Relaxed structures from a DFT study of the reaction Ge2H5* → GeH* + GeH4(g) (elimination from an adsorbed fragment; the group's GeH3 leaves with one of its own H atoms) at two bonded surface atoms (Ge-Ge2H5 and Ge-H) on otherwise H-covered Si(110)

They can include metastable forms and reference structures, such as a clean host or a free molecule. Learned potentials proposed many of the starting structures, and made any amorphous part.

A slab (Ge4H28Si58), relaxed in r2SCAN+rVV10 with the first 24 atoms held:
90
Lattice="11.5311 0 0 0 10.8716 0 0 0 27.5" pbc="T T F"
H 0 0.499 6
H 3.844 0.499 6
H 7.687 0.499 6
H 1.922 3.578 6
H 5.766 3.578 6
H 9.609 3.578 6
H 0 5.934 6
H 3.844 5.934 6
H 7.687 5.934 6
H 1.922 9.014 6
H 5.766 9.014 6
H 9.609 9.014 6
Si 0 1.359 7.217
Si 3.844 1.359 7.217
Si 7.687 1.359 7.217
Si 1.922 2.718 7.217
Si 5.766 2.718 7.217
Si 9.609 2.718 7.217
Si 0 6.795 7.217
Si 3.844 6.795 7.217
Si 7.687 6.795 7.217
Si 1.922 8.154 7.217
Si 5.766 8.154 7.217
Si 9.609 8.154 7.217
Si 0 0.001 9.129
Si 3.845 0.002 9.131
Si 7.684 0.002 9.13
Si 1.924 4.077 9.13
Si 5.764 4.073 9.14
Si 9.608 4.076 9.128
Si -0.001 5.43 9.125
Si 3.845 5.433 9.129
Si 7.686 5.432 9.127
Si 1.922 9.515 9.129
Si 5.765 9.514 9.13
Si 9.608 9.518 9.127
Si 0.001 1.366 11.044
Si 7.684 1.364 11.048
Si 1.924 2.72 11.05
Si 9.608 2.719 11.049
Si 3.842 6.793 11.046
Si 7.689 6.794 11.04
Si 11.526 6.788 11.04
Si 1.914 8.144 11.038
Si 5.766 8.147 11.045
Si 9.611 8.152 11.038
Si 3.845 1.359 11.054
Si 5.764 2.726 11.078
Si 9.617 9.52 12.948
Si 3.837 10.837 12.946
Si 0.002 0.008 12.959
Si 1.918 4.08 12.97
Si 5.765 4.105 13
Si 9.606 4.076 12.971
Si 3.837 5.446 12.975
Si 7.694 5.448 12.967
Si 11.527 5.438 12.966
Si 1.91 9.501 12.953
Si 5.769 9.499 12.966
Si 7.688 10.863 12.954
Ge 3.81 1.327 14.893
Si 7.711 1.335 14.872
Si 11.522 1.365 14.877
Si 1.89 2.723 14.884
Si 9.604 2.703 14.879
Si -0.001 6.809 14.874
Si 3.839 6.817 14.881
Si 7.714 6.826 14.867
Si 5.773 8.143 14.888
Si 1.917 8.154 14.875
Si 9.625 8.171 14.863
Ge 5.786 2.725 14.961
H 3.798 0.435 16.147
H 7.728 0.447 16.073
H 11.527 0.49 16.089
H 1.884 3.599 16.095
H 9.59 3.573 16.096
H 3.816 5.939 16.091
H 11.518 5.939 16.09
H 7.77 5.953 16.076
H 1.908 9.037 16.082
H 5.774 9.028 16.094
H 9.626 9.046 16.076
Ge 5.62 3.649 17.206
H 6.229 5.036 17.392
H 4.132 3.745 17.552
H 6.095 0.68 18.465
H 8.17 2.032 18.462
Ge 6.664 2.075 18.701
H 6.411 2.47 20.153

A slab (Ge3H24Si58), relaxed in r2SCAN+rVV10 with the first 24 atoms held:
85
Lattice="11.5311 0 0 0 10.8716 0 0 0 27.5" pbc="T T F"
H 0 0.499 6
H 3.844 0.499 6
H 7.687 0.499 6
H 1.922 3.578 6
H 5.766 3.578 6
H 9.609 3.578 6
H 0 5.934 6
H 3.844 5.934 6
H 7.687 5.934 6
H 1.922 9.014 6
H 5.766 9.014 6
H 9.609 9.014 6
Si 0 1.359 7.217
Si 3.844 1.359 7.217
Si 7.687 1.359 7.217
Si 1.922 2.718 7.217
Si 5.766 2.718 7.217
Si 9.609 2.718 7.217
Si 0 6.795 7.217
Si 3.844 6.795 7.217
Si 7.687 6.795 7.217
Si 1.922 8.154 7.217
Si 5.766 8.154 7.217
Si 9.609 8.154 7.217
Si 0.001 -0.001 9.128
Si 3.844 0 9.131
Si 7.688 0.001 9.134
Si 1.921 4.078 9.13
Si 5.766 4.073 9.131
Si 9.61 4.071 9.133
Si 3.846 5.432 9.123
Si 7.688 5.432 9.127
Si 11.527 5.436 9.131
Si 1.921 9.515 9.131
Si 5.767 9.516 9.129
Si 9.609 9.517 9.126
Si 1.926 2.711 11.044
Si 5.768 2.709 11.049
Si 3.843 6.81 11.026
Si 7.69 6.802 11.036
Si 11.518 6.804 11.045
Si 1.913 8.15 11.047
Si 0.011 1.348 11.052
Si 3.845 1.347 11.059
Si 7.688 1.356 11.059
Si 9.616 2.708 11.053
Si 5.772 8.162 11.051
Si 9.599 8.174 11.052
Si 3.851 5.407 12.905
Si 7.693 5.442 12.947
Si 7.667 0.051 13.019
Si 1.91 4.071 12.958
Si 5.776 4.08 12.952
Si 9.609 4.077 12.964
Si 11.529 5.438 12.956
Si 1.934 9.473 12.99
Si 5.772 9.519 12.978
Si 9.596 9.548 12.971
Si 0.011 10.857 12.976
Si 3.835 10.851 12.977
Si 3.913 6.762 14.802
Ge 3.815 1.38 14.906
Si 11.499 1.364 14.873
Si 7.636 1.46 14.932
Si 1.861 2.725 14.879
Si 9.597 2.729 14.888
Si 0.003 6.783 14.881
Si 7.746 6.805 14.858
Si 1.955 8.078 14.914
Si 5.813 8.129 14.879
Si 9.643 8.171 14.864
Ge 5.705 2.894 15.027
H 4.047 5.767 16.01
H 11.513 0.5 16.093
H 7.654 0.571 16.134
H 1.816 3.618 16.073
H 9.654 3.618 16.089
H 7.794 5.939 16.07
H 11.486 5.907 16.091
H 1.996 8.942 16.131
H 5.754 8.973 16.111
H 9.63 9.023 16.092
H 3.805 0.487 16.16
Ge 5.302 4.552 16.918
H 3.95 3.784 17.248
